Relaxed surfaces of Nb7Ti5O30Tl6 (Cm)

Miller indices refer to the conventional cell with roughly a = 19.0 Å, b = 11.4 Å, c = 6.5 Å, beta = 92.7°. A slab's termination, or an adsorbate's site, needn't be the most stable one. Unless it was free, the lattice is the bulk crystal's, which may come from another functional.

A (100) slab (7 Nb, 30 O, 5 Ti and 6 Tl atoms, net moment 0.5 μB), relaxed in r2SCAN with the first 24 atoms held:
48
Lattice="6.4827 0 0 0 11.4336 0 0 0 22.3807" pbc="T T F"
O 0.893 0 6.194
Tl 5.419 2.007 6.197
O 0.944 3.732 6.219
O 0.944 7.701 6.219
Tl 5.419 9.427 6.197
Tl 4.909 5.717 6.462
O 3.49 0 7.668
O 3.466 3.848 7.713
O 3.466 7.586 7.713
Nb 1.505 0 7.855
Nb 1.468 3.812 7.903
Nb 1.468 7.622 7.903
O 1.559 1.897 8.46
O 1.549 5.717 8.482
O 1.559 9.537 8.46
O 6.092 0 8.605
O 6.048 3.812 8.61
O 6.048 7.621 8.61
Nb 4.419 0 9.335
Ti 4.411 3.839 9.322
Ti 4.411 7.594 9.322
O 4.193 1.913 9.761
O 4.181 5.717 9.763
O 4.193 9.52 9.761
O 2.327 0 10.103
O 2.303 3.804 10.133
O 2.303 7.63 10.133
Ti 2.041 1.923 10.551
Ti 2.057 5.717 10.552
Ti 2.041 9.511 10.551
O 0.426 1.884 11.276
O 0.44 5.717 11.281
O 0.426 9.549 11.276
O 4.931 0 11.427
O 4.943 3.812 11.419
O 4.943 7.622 11.419
Nb 4.992 1.931 12.024
Nb 4.998 5.717 12.005
Nb 4.992 9.503 12.024
O 3.009 1.895 12.167
O 3.018 5.717 12.174
O 3.009 9.539 12.167
Tl 1.38 0 13.445
Tl 1.316 3.837 13.484
Tl 1.316 7.597 13.484
O 5.534 1.945 13.687
O 5.555 5.717 13.671
O 5.534 9.488 13.687

A (100) slab (7 Nb, 30 O, 5 Ti and 6 Tl atoms, net moment 0.5 μB), relaxed in r2SCAN with the first 24 atoms held:
48
Lattice="6.4827 0 0 0 11.4336 0 0 0 22.3807" pbc="T T F"
O 5.515 1.935 6.188
O 5.534 5.717 6.201
O 5.515 9.499 6.188
Tl 1.344 0 6.422
Tl 1.306 3.839 6.403
Tl 1.306 7.595 6.403
O 2.993 1.892 7.716
O 3.008 5.717 7.709
O 2.993 9.541 7.716
Nb 4.977 1.929 7.853
Nb 4.992 5.717 7.87
Nb 4.977 9.504 7.853
O 4.916 0 8.455
O 4.927 3.811 8.454
O 4.927 7.623 8.454
O 0.407 1.886 8.595
O 0.43 5.717 8.583
O 0.407 9.547 8.595
Ti 2.027 1.92 9.327
Ti 2.053 5.717 9.328
Ti 2.027 9.514 9.327
O 2.321 0 9.784
O 2.289 3.804 9.75
O 2.289 7.63 9.75
O 4.167 1.913 10.127
O 4.167 5.717 10.125
O 4.167 9.521 10.127
Ti 4.406 3.831 10.545
Ti 4.406 7.603 10.545
Nb 4.418 0 10.551
O 6.103 0 11.233
O 6.033 3.805 11.267
O 6.033 7.628 11.267
O 1.555 1.896 11.414
O 1.525 5.717 11.41
O 1.555 9.537 11.414
Nb 1.505 0 12.017
Nb 1.461 3.81 11.976
Nb 1.461 7.624 11.976
O 3.49 0 12.218
O 3.454 3.848 12.162
O 3.454 7.586 12.162
Tl 4.859 5.717 13.403
O 0.866 0 13.669
Tl 5.414 2.018 13.698
O 0.94 3.719 13.661
O 0.94 7.715 13.661
Tl 5.414 9.416 13.698

A (100) slab with CO added as an adsorbate (1 C, 7 Nb, 31 O, 5 Ti and 6 Tl atoms, net moment 0.5 μB), relaxed in r2SCAN with the first 24 atoms held:
50
Lattice="6.4827 0 0 0 11.4336 0 0 0 22.3807" pbc="T T F"
O 0.893 0 6.194
Tl 5.419 2.007 6.197
O 0.944 3.732 6.219
O 0.944 7.701 6.219
Tl 5.419 9.427 6.197
Tl 4.909 5.717 6.462
O 3.49 0 7.668
O 3.466 3.848 7.713
O 3.466 7.586 7.713
Nb 1.505 0 7.855
Nb 1.468 3.812 7.903
Nb 1.468 7.622 7.903
O 1.559 1.897 8.46
O 1.549 5.717 8.482
O 1.559 9.537 8.46
O 6.092 0 8.605
O 6.048 3.812 8.61
O 6.048 7.621 8.61
Nb 4.419 0 9.335
Ti 4.411 3.839 9.322
Ti 4.411 7.594 9.322
O 4.193 1.913 9.761
O 4.181 5.717 9.763
O 4.193 9.52 9.761
O 2.328 0 10.105
O 2.303 3.805 10.132
O 2.303 7.629 10.132
Ti 2.063 5.717 10.55
Ti 2.04 1.923 10.553
Ti 2.04 9.511 10.553
O 0.425 1.881 11.274
O 0.445 5.717 11.287
O 0.425 9.552 11.274
O 4.927 0 11.43
O 4.944 3.813 11.419
O 4.944 7.62 11.419
Nb 4.994 1.931 12.024
Nb 5.008 5.717 12.004
Nb 4.994 9.503 12.024
O 3.009 1.905 12.165
O 3.021 5.717 12.175
O 3.009 9.528 12.165
Tl 1.334 0 13.442
Tl 1.376 3.857 13.487
Tl 1.376 7.576 13.487
O 5.527 1.933 13.69
O 5.546 5.717 13.676
O 5.527 9.5 13.69
C 3.53 5.717 15.838
O 4.314 5.717 16.645

A (100) slab with CO added as an adsorbate (1 C, 7 Nb, 31 O, 5 Ti and 6 Tl atoms, net moment 0.5 μB), relaxed in r2SCAN with the first 24 atoms held:
50
Lattice="6.4827 0 0 0 11.4336 0 0 0 22.3807" pbc="T T F"
O 5.515 1.935 6.188
O 5.534 5.717 6.201
O 5.515 9.499 6.188
Tl 1.344 0 6.422
Tl 1.306 3.839 6.403
Tl 1.306 7.595 6.403
O 2.993 1.892 7.716
O 3.008 5.717 7.709
O 2.993 9.541 7.716
Nb 4.977 1.929 7.853
Nb 4.992 5.717 7.87
Nb 4.977 9.504 7.853
O 4.916 0 8.455
O 4.927 3.811 8.454
O 4.927 7.623 8.454
O 0.407 1.886 8.595
O 0.43 5.717 8.583
O 0.407 9.547 8.595
Ti 2.027 1.92 9.327
Ti 2.053 5.717 9.328
Ti 2.027 9.514 9.327
O 2.321 0 9.784
O 2.289 3.804 9.75
O 2.289 7.63 9.75
O 4.168 1.913 10.126
O 4.166 5.718 10.123
O 4.167 9.521 10.128
Ti 4.406 3.828 10.547
Ti 4.407 7.598 10.542
Nb 4.417 0.001 10.553
O 6.104 11.429 11.235
O 6.034 3.819 11.26
O 6.031 7.635 11.27
O 1.553 1.898 11.406
O 1.525 5.718 11.406
O 1.557 9.537 11.42
Nb 1.501 0.002 12.018
Nb 1.457 3.807 11.972
Nb 1.462 7.623 11.977
O 3.449 3.853 12.158
O 3.459 7.589 12.165
O 3.489 11.431 12.217
Tl 4.856 5.658 13.405
Tl 5.29 9.334 13.624
O 0.881 0.052 13.676
O 0.934 3.709 13.659
O 0.95 7.696 13.663
Tl 5.499 1.952 13.807
C 6.386 7.507 16.371
O 0.813 7.1 16.895
